Relaxed structures from a DFT study of an interstitial O2 molecule in amorphous Ga-Zn oxide (Ga:Zn = 1:5)

They can include metastable forms and reference structures, such as a clean host or a free molecule. Learned potentials proposed many of the starting structures, and made any amorphous part.

A periodic cell (Ga12O78Zn60), relaxed in r2SCAN:
150
Lattice="12.3414 0 0 0 12.3414 0 0 0 12.3414" pbc="T T T"
Zn 3.546 7.58 0.007
Zn 6.224 2.628 0.276
Zn 3.209 10.221 0.314
Ga 0.356 11.623 0.28
Zn 2.804 2.837 0.515
O 0.903 3.885 0.503
Zn 6.41 10.794 0.614
O 4.756 3.781 0.693
O 4.588 11.56 0.743
O 7.964 2.291 0.892
Zn 8.66 8.158 0.94
Zn 11.879 8.445 0.857
Ga 1.524 5.568 1.007
O 0.295 0.762 1.333
Zn 9.118 3.957 1.346
O 9.845 0.189 1.365
O 0.13 6.682 1.413
O 6.832 8.988 1.357
O 0.244 10.171 1.41
Ga 6.246 7.231 1.503
O 2.964 8.71 1.486
O 7.903 6.447 1.625
O 10.136 8.9 1.892
Zn 0.287 2.782 2.042
Ga 8.233 0.899 2.072
O 7.544 11.506 2.066
Zn 4.484 4.927 2.236
O 2.458 2.423 2.312
Zn 9.507 10.732 2.341
O 10.941 3.748 2.415
O 2.576 5.329 2.511
Zn 1.619 9.784 2.645
Zn 11.504 5.603 2.699
Zn 4.37 11.765 2.721
Zn 11.257 0.458 2.794
Zn 1.697 0.739 2.805
O 5.022 6.823 2.788
O 8.25 4.012 3.188
Zn 3.929 8.418 3.228
Zn 6.912 9.947 3.23
O 2.462 11.481 3.314
O 4.936 1.072 3.51
Zn 8.229 5.907 3.474
O 5.015 10.048 3.514
Zn 3.784 2.617 3.749
Ga 10.083 8.283 3.713
O 8.46 1.487 3.796
O 0.144 1.595 3.754
O 5.165 4.032 3.812
Zn 9.794 3.025 3.906
O 10.128 6.43 3.868
O 8.472 9.104 4.043
O 10.272 11.605 3.961
Zn 6.837 3.018 4.156
Ga 2.207 5.217 4.344
O 2.306 8.971 4.29
O 0.447 5.857 4.429
O 11.541 8.888 4.602
Zn 5.255 5.864 4.698
Zn 0.778 7.812 4.835
O 7.071 6.245 4.934
O 2.367 3.476 5.045
Zn 8.713 -0.001 5.095
Zn 5.574 0.508 5.218
Zn 0.44 2.724 5.222
Zn 2.403 10.912 5.21
O 6.96 11.299 5.211
O 3.465 6.185 5.267
Zn 11.246 10.658 5.386
O 10.866 3.347 5.473
Zn 11.034 5.387 5.494
Zn 5.199 10.283 5.498
Zn 8.045 9.757 5.84
O 6.269 2.207 5.868
O 5.155 8.557 6.166
O 4.004 11.73 6.154
O 0.693 11.074 6.258
Zn 3.39 7.845 6.359
Ga 7.707 6.54 6.587
O 9.691 10.62 6.603
O 9.367 5.779 6.743
O 1.473 7.912 6.669
O 8.767 0.995 6.814
Zn 10.285 2.197 6.964
Zn 2.755 3.179 6.994
O 0.928 2.252 7.051
O 7.974 8.304 7.142
O 12.006 5.301 7.321
Zn 0.55 0.334 7.358
Ga 7.145 1.718 7.393
Zn 0.621 9.48 7.48
Zn 1.318 6.271 7.614
O 6.317 5.986 7.73
Zn 9.678 8.981 7.807
Zn 5.812 8.084 7.898
Zn 4.35 0.168 7.959
O 11.106 0.698 8.076
O 2.56 4.822 8.109
Zn 0.052 3.53 8.224
Ga 10.339 5.296 8.18
Zn 9.468 11.928 8.211
O 6.261 0.355 8.264
O 3.634 2.021 8.312
Zn 4.337 5.611 8.289
O 3.885 7.472 8.341
O 11.445 8.569 8.323
O 10.37 3.485 8.499
O 7.565 2.916 8.732
Zn 6.873 4.63 9.031
O 1.581 9.842 9.105
O 1.208 0.415 9.281
O 9.373 10.233 9.341
Zn 2.641 8.283 9.538
O 1.187 6.863 9.597
Zn 2.073 2.119 9.656
Zn 9.214 2.459 9.732
O 10.498 6.232 9.75
O 6.321 8.61 9.656
Zn 4.778 2.56 9.821
O 4.963 4.5 9.817
Ga 11.848 7.547 9.795
O 3.988 11.621 9.766
Zn 11.714 0.894 9.926
O 0.768 3.59 10.025
Ga 2.149 11.311 9.952
Zn 6.967 0.255 10.098
O 8.866 0.557 10.091
Zn 1.921 5.129 10.134
Zn 7.937 9.524 10.326
Zn 5.09 10.019 10.275
Zn 10.878 10.085 10.468
O 7.644 5.449 10.571
Zn 6.68 7.108 10.786
O 5.838 1.524 11.095
O 10.752 2.171 11.053
O 3.612 9.041 11.078
O 6.719 10.878 11.071
O 3.195 2.037 11.214
Ga 9.259 6.062 11.164
O 11.589 8.543 11.293
O 11.434 11.718 11.267
O 8.59 7.845 11.39
Zn 4.225 0.4 11.562
Zn 11.692 3.742 11.609
Zn 4.646 5.061 11.601
Zn 9.815 0.601 11.829
O 1.999 11.475 11.791
O 2.704 5.831 11.881
O 10.085 4.848 12.239
O 5.387 6.788 12.236
